Relaxed structures: Fm-3m Rh(110) on Pnma LaGaO3(001)

4 cells of Rh(110) on 1 of LaGaO3(001), with [1-10] along [100]; the film is strained by +2.4% and +2.3% in the plane and −1.1% along its normal. The learned potential PET-MAD placed the film on the substrate, for up to three pairs of terminations. DFT then relaxed up to 6 Å on each side of the interface, with the rest of the substrate held and the rest of the film rigid, and the same atoms of each slab alone.

The interface (Ga14La14O42Rh36), relaxed in r2SCAN+rVV10:
106
Lattice="5.4908 0 0 0 7.7711 0 0 0 44.8" pbc="T T F"
O 4.547 0.043 7.242
O 4.545 3.844 7.242
O 2.488 5.83 7.852
La 0.047 1.947 8.162
Ga 2.943 3.956 8.247
La 5.476 5.832 8.165
Ga 2.944 7.705 8.248
O 2.627 1.942 8.307
O 1.28 4.029 9.399
O 1.281 7.627 9.403
O 3.949 4.169 9.849
O 3.951 7.482 9.847
O 5.372 1.943 10.575
La 2.821 1.944 10.929
La 2.604 5.829 10.945
Ga 0.012 0.014 10.961
Ga 0.012 3.873 10.962
O 0.125 5.828 11.303
O 1.51 0.305 12.202
O 1.51 3.58 12.201
O 4.265 0.287 12.488
O 4.265 3.599 12.488
O 2.795 5.828 13.34
Ga 2.745 0 13.721
La 0.122 1.943 13.693
Ga 2.745 3.886 13.721
La 5.369 5.828 13.75
O 2.696 1.943 14.103
O 1.226 4.173 14.955
O 1.226 7.484 14.955
O 3.972 4.173 15.243
O 3.972 7.484 15.243
O 5.441 1.943 16.095
La 2.624 5.828 16.448
Ga 0 0 16.477
La 2.867 1.943 16.505
Ga 0 3.886 16.477
O 0.05 5.828 16.858
O 1.519 0.287 17.71
O 1.519 3.599 17.71
O 4.265 0.287 17.998
O 4.265 3.599 17.998
O 2.795 5.828 18.85
Ga 2.745 0 19.232
La 0.122 1.943 19.203
Ga 2.745 3.886 19.232
La 5.369 5.828 19.26
O 2.696 1.943 19.613
O 1.245 4.154 20.465
O 1.245 7.503 20.465
O 3.983 4.088 20.715
O 3.983 7.569 20.714
O 0.075 1.943 21.752
Ga 5.49 3.906 21.938
Ga 5.49 7.752 21.938
La 2.701 5.829 22.002
La 2.813 1.943 22.061
O 5.406 5.829 22.164
O 1.456 0.022 23.281
O 1.456 3.864 23.28
O 4.18 0.188 23.423
O 4.18 3.699 23.423
La 0.11 1.944 24.501
La 0.014 5.829 24.53
O 2.867 5.829 24.481
O 2.601 1.943 24.665
Ga 2.812 0.013 24.845
Ga 2.812 3.873 24.845
O 0.145 3.894 25.812
O 0.144 7.764 25.813
Rh 4.215 0.002 27.196
Rh 1.533 3.901 27.213
Rh 4.215 3.887 27.195
Rh 1.533 7.759 27.213
Rh 0.126 1.944 28.518
Rh 2.869 1.944 28.46
Rh 0.125 5.83 28.526
Rh 2.874 5.83 28.462
Rh 1.5 0.002 29.806
Rh 4.241 0.003 29.799
Rh 1.5 3.887 29.806
Rh 4.241 3.887 29.799
Rh 0.126 1.945 31.145
Rh 2.871 1.945 31.128
Rh 0.126 5.831 31.146
Rh 2.872 5.83 31.128
Rh 1.497 0.002 32.464
Rh 4.243 0.002 32.464
Rh 1.497 3.887 32.464
Rh 4.243 3.887 32.464
Rh 0.124 1.944 33.746
Rh 2.87 1.944 33.746
Rh 0.124 5.83 33.746
Rh 2.87 5.83 33.746
Rh 1.501 0.005 35.102
Rh 4.247 0.005 35.102
Rh 1.501 3.89 35.102
Rh 4.247 3.89 35.102
Rh 0.127 1.944 36.453
Rh 2.872 1.944 36.453
Rh 0.127 5.83 36.453
Rh 2.872 5.83 36.453
Rh 1.503 3.884 37.616
Rh 4.248 3.884 37.616
Rh 1.503 7.77 37.616
Rh 4.248 7.77 37.616

The strained slab of Fm-3m Rh(110) alone (Rh36), relaxed in r2SCAN+rVV10:
36
Lattice="5.4908 0 0 0 7.7711 0 0 0 24" pbc="T T F"
Rh 1.475 0.006 6.844
Rh 4.221 0.006 6.844
Rh 1.475 3.892 6.844
Rh 4.22 3.892 6.844
Rh 0.101 1.949 8.017
Rh 2.847 1.949 8.016
Rh 0.101 5.835 8.017
Rh 2.847 5.835 8.016
Rh 1.474 0.007 9.361
Rh 4.219 0.007 9.361
Rh 1.474 3.892 9.361
Rh 4.219 3.892 9.361
Rh 0.101 1.949 10.696
Rh 2.847 1.949 10.696
Rh 0.101 5.835 10.696
Rh 2.847 5.835 10.696
Rh 1.473 0.006 12.009
Rh 4.219 0.006 12.009
Rh 1.473 3.892 12.009
Rh 4.219 3.892 12.009
Rh 0.101 1.949 13.291
Rh 2.846 1.949 13.291
Rh 0.101 5.834 13.291
Rh 2.846 5.834 13.291
Rh 1.478 0.009 14.647
Rh 4.223 0.009 14.647
Rh 1.478 3.895 14.647
Rh 4.223 3.895 14.647
Rh 0.103 1.949 15.999
Rh 2.848 1.949 15.999
Rh 0.103 5.835 15.999
Rh 2.848 5.835 15.999
Rh 1.479 0.003 17.161
Rh 4.224 0.003 17.161
Rh 1.479 3.889 17.161
Rh 4.224 3.889 17.161

The interface (Ga14La14O42Rh36), relaxed in r2SCAN+rVV10:
106
Lattice="5.4908 0 0 0 7.7711 0 0 0 44.8" pbc="T T F"
O 0.704 3.737 7.142
O 4.388 7.751 7.116
O 2.873 5.605 7.802
Ga 2.332 3.85 8.104
La 5.309 5.69 8.105
La 5.369 1.809 8.159
Ga 2.888 7.601 8.169
O 2.819 2.04 8.303
O 1.222 7.546 9.013
O 4.173 4.099 9.655
O 1.477 4.109 9.753
O 3.905 7.564 9.813
O 0.019 1.887 10.578
La 2.812 2.017 10.891
La 2.698 5.786 10.93
Ga 5.462 0.005 10.999
Ga 0.026 3.872 10.97
O 0.095 5.875 11.295
O 1.559 0.274 12.124
O 1.473 3.578 12.291
O 4.265 0.287 12.482
O 4.265 3.599 12.482
O 2.795 5.828 13.334
Ga 2.745 0 13.715
La 0.122 1.943 13.687
Ga 2.745 3.886 13.715
La 5.369 5.828 13.744
O 2.696 1.943 14.097
O 1.226 4.173 14.949
O 1.226 7.484 14.949
O 3.972 4.173 15.237
O 3.972 7.484 15.237
O 5.441 1.943 16.089
La 2.624 5.828 16.442
Ga 0 0 16.471
La 2.867 1.943 16.499
Ga 0 3.886 16.471
O 0.05 5.828 16.852
O 1.519 0.287 17.704
O 1.519 3.599 17.704
O 4.265 0.287 17.992
O 4.265 3.599 17.992
O 2.795 5.828 18.844
Ga 2.745 0 19.226
La 0.122 1.943 19.197
Ga 2.745 3.886 19.226
La 5.369 5.828 19.254
O 2.696 1.943 19.607
O 1.163 7.549 20.363
O 1.319 4.094 20.561
O 4.051 4.183 20.652
O 3.942 7.505 20.763
O 5.393 1.953 21.736
Ga 0.017 7.758 21.929
La 2.801 2 22.027
Ga 5.454 3.907 21.974
La 2.688 5.819 22.009
O 0.115 5.825 22.233
O 1.614 0.205 23.034
O 4.025 3.821 23.336
O 4.3 0.046 23.526
O 1.296 3.684 23.472
O 2.713 5.826 24.501
La 5.464 1.914 24.616
La 5.432 5.829 24.627
Ga 2.696 0.003 24.72
O 2.925 1.917 24.812
Ga 2.703 3.861 24.854
O 0.957 7.739 25.509
O 5.076 3.884 25.906
Rh 3.678 0.118 27.334
Rh 0.983 3.968 27.327
Rh 3.68 3.989 27.321
Rh 0.909 0.121 27.461
Rh 2.32 2.031 28.624
Rh 2.318 5.937 28.602
Rh 5.047 5.959 28.634
Rh 5.046 2.027 28.651
Rh 0.942 3.99 29.938
Rh 3.685 3.995 29.938
Rh 0.944 0.1 29.977
Rh 3.682 0.105 29.98
Rh 2.314 2.051 31.285
Rh 5.059 2.057 31.291
Rh 2.313 5.928 31.277
Rh 5.059 5.925 31.286
Rh 0.94 0.102 32.614
Rh 3.685 0.102 32.614
Rh 0.94 3.988 32.614
Rh 3.685 3.988 32.614
Rh 2.313 2.045 33.897
Rh 5.058 2.045 33.897
Rh 2.313 5.93 33.897
Rh 5.058 5.93 33.897
Rh 0.944 0.105 35.253
Rh 3.69 0.105 35.253
Rh 0.944 3.991 35.253
Rh 3.69 3.991 35.253
Rh 2.315 2.045 36.604
Rh 5.061 2.045 36.604
Rh 2.315 5.931 36.604
Rh 5.061 5.931 36.604
Rh 0.946 0.099 37.767
Rh 3.691 0.099 37.767
Rh 0.946 3.985 37.767
Rh 3.691 3.985 37.767
